Relaxed surfaces of Pt2PdAu2 (C2/m)

Miller indices refer to the conventional cell with roughly a = 9.3 Å, b = 2.8 Å, c = 12.5 Å, beta = 101.7°. A slab's termination, or an adsorbate's site, needn't be the most stable one. Unless it was free, the lattice is the bulk crystal's, which may come from another functional.

A (001) slab (4 Au, 2 Pd and 4 Pt atoms), relaxed in r2SCAN:
10
Lattice="2.817 0 0 -1.4085 4.6707 0 0 0 25.1634" pbc="T T F"
Au 0 2.201 7.237
Au 1.408 4.355 8.364
Pd 1.408 1.798 9.659
Pt 0 3.919 10.842
Pt 0 1.319 11.998
Pt 1.408 3.351 13.166
Pt 1.408 0.752 14.321
Pd 0 2.872 15.504
Au 0 0.315 16.799
Au 1.408 2.47 17.926

A (001) slab with O added as an adsorbate (12 Au, 1 O, 6 Pd and 12 Pt atoms), relaxed in r2SCAN with the first 15 atoms held:
31
Lattice="-4.2255 4.6707 0 -4.2255 -4.6707 0 0 0 25.1634" pbc="T T F"
Au -4.225 -2.47 5.987
Au -5.634 2.201 5.987
Au -2.817 2.201 5.987
Au -5.634 -0.315 7.114
Au -2.817 -0.315 7.114
Au -4.225 4.355 7.114
Pd -5.634 -2.872 8.409
Pd -2.817 -2.872 8.409
Pd -4.225 1.798 8.409
Pt -7.042 -0.752 9.592
Pt -4.225 -0.752 9.592
Pt -1.408 -0.752 9.592
Pt -4.225 -3.351 10.748
Pt -5.634 1.319 10.748
Pt -2.817 1.319 10.748
Pt -5.639 -1.317 11.922
Pt -2.812 -1.317 11.922
Pt -4.225 3.346 11.939
Pt -7.04 0.763 13.066
Pt -4.225 0.759 13.072
Pt -1.411 0.763 13.066
Pd -4.225 -1.788 14.265
Pd -5.644 2.867 14.291
Pd -2.807 2.867 14.291
Au -4.225 -4.324 15.502
Au -5.637 0.33 15.53
Au -2.814 0.33 15.53
Au -4.225 2.49 16.675
Au -5.734 -2.167 16.765
Au -2.717 -2.167 16.765
O -4.225 -1.96 18.053

A (001) slab with O added as an adsorbate (12 Au, 1 O, 6 Pd and 12 Pt atoms), relaxed in r2SCAN with the first 15 atoms held:
31
Lattice="-4.2255 4.6707 0 -4.2255 -4.6707 0 0 0 25.1634" pbc="T T F"
Au -4.225 -2.47 5.987
Au -5.634 2.201 5.987
Au -2.817 2.201 5.987
Au -5.634 -0.315 7.114
Au -2.817 -0.315 7.114
Au -4.225 4.355 7.114
Pd -5.634 -2.872 8.409
Pd -2.817 -2.872 8.409
Pd -4.225 1.798 8.409
Pt -7.042 -0.752 9.592
Pt -4.225 -0.752 9.592
Pt -1.408 -0.752 9.592
Pt -4.225 -3.351 10.748
Pt -5.634 1.319 10.748
Pt -2.817 1.319 10.748
Pt -5.634 -1.304 11.906
Pt -2.816 -1.313 11.919
Pt -4.227 3.357 11.919
Pt -7.039 0.755 13.094
Pt -4.229 0.755 13.094
Pt -1.408 0.776 13.063
Pd -4.246 -1.783 14.241
Pd -5.634 2.879 14.239
Pd -2.796 2.888 14.241
Au -4.163 -4.324 15.493
Au -2.88 0.346 15.493
Au -5.634 0.346 15.61
Au -2.806 -2.153 16.67
Au -5.634 -2.025 16.745
Au -4.236 2.518 16.67
O -1.408 0.584 17.109

A (001) slab with O2H added as an adsorbate (12 Au, 1 H, 2 O, 6 Pd and 12 Pt atoms), relaxed in r2SCAN with the first 15 atoms held:
33
Lattice="-4.2255 4.6707 0 -4.2255 -4.6707 0 0 0 25.1634" pbc="T T F"
Au -4.225 -2.47 5.987
Au -5.634 2.201 5.987
Au -2.817 2.201 5.987
Au -5.634 -0.315 7.114
Au -2.817 -0.315 7.114
Au -4.225 4.355 7.114
Pd -5.634 -2.872 8.409
Pd -2.817 -2.872 8.409
Pd -4.225 1.798 8.409
Pt -7.042 -0.752 9.592
Pt -4.225 -0.752 9.592
Pt -1.408 -0.752 9.592
Pt -4.225 -3.351 10.748
Pt -5.634 1.319 10.748
Pt -2.817 1.319 10.748
Pt -5.635 -1.322 11.945
Pt -2.82 -1.314 11.919
Pt -4.222 3.356 11.923
Pt -7.04 0.765 13.072
Pt -4.226 0.766 13.069
Pt -1.412 0.764 13.075
Pd -4.211 -1.785 14.269
Pd -5.624 2.878 14.268
Pd -2.846 2.871 14.298
Au -4.225 -4.337 15.527
Au -5.629 0.339 15.527
Au -2.815 0.338 15.536
Au -5.605 -2.175 16.683
Au -2.847 -2.164 16.684
Au -4.15 2.526 16.736
O -4.681 2.383 18.744
O -6.106 2.179 18.86
H -6.156 1.226 19.035

A (001) slab with O2H added as an adsorbate (12 Au, 1 H, 2 O, 6 Pd and 12 Pt atoms), relaxed in r2SCAN with the first 15 atoms held:
33
Lattice="-4.2255 4.6707 0 -4.2255 -4.6707 0 0 0 25.1634" pbc="T T F"
Au -4.225 -2.47 5.987
Au -5.634 2.201 5.987
Au -2.817 2.201 5.987
Au -5.634 -0.315 7.114
Au -2.817 -0.315 7.114
Au -4.225 4.355 7.114
Pd -5.634 -2.872 8.409
Pd -2.817 -2.872 8.409
Pd -4.225 1.798 8.409
Pt -7.042 -0.752 9.592
Pt -4.225 -0.752 9.592
Pt -1.408 -0.752 9.592
Pt -4.225 -3.351 10.748
Pt -5.634 1.319 10.748
Pt -2.817 1.319 10.748
Pt -5.638 -1.314 11.919
Pt -2.813 -1.314 11.919
Pt -4.225 3.347 11.948
Pt -7.045 0.769 13.071
Pt -4.225 0.759 13.075
Pt -1.406 0.769 13.071
Pd -4.225 -1.786 14.271
Pd -5.646 2.879 14.286
Pd -2.805 2.879 14.286
Au -4.225 -4.317 15.529
Au -5.635 0.337 15.525
Au -2.816 0.337 15.525
Au -5.742 -2.162 16.73
Au -2.709 -2.162 16.73
Au -4.225 2.492 16.687
O -4.225 -1.979 18.297
H -4.225 -0.068 18.324
O -4.225 -0.746 19.023
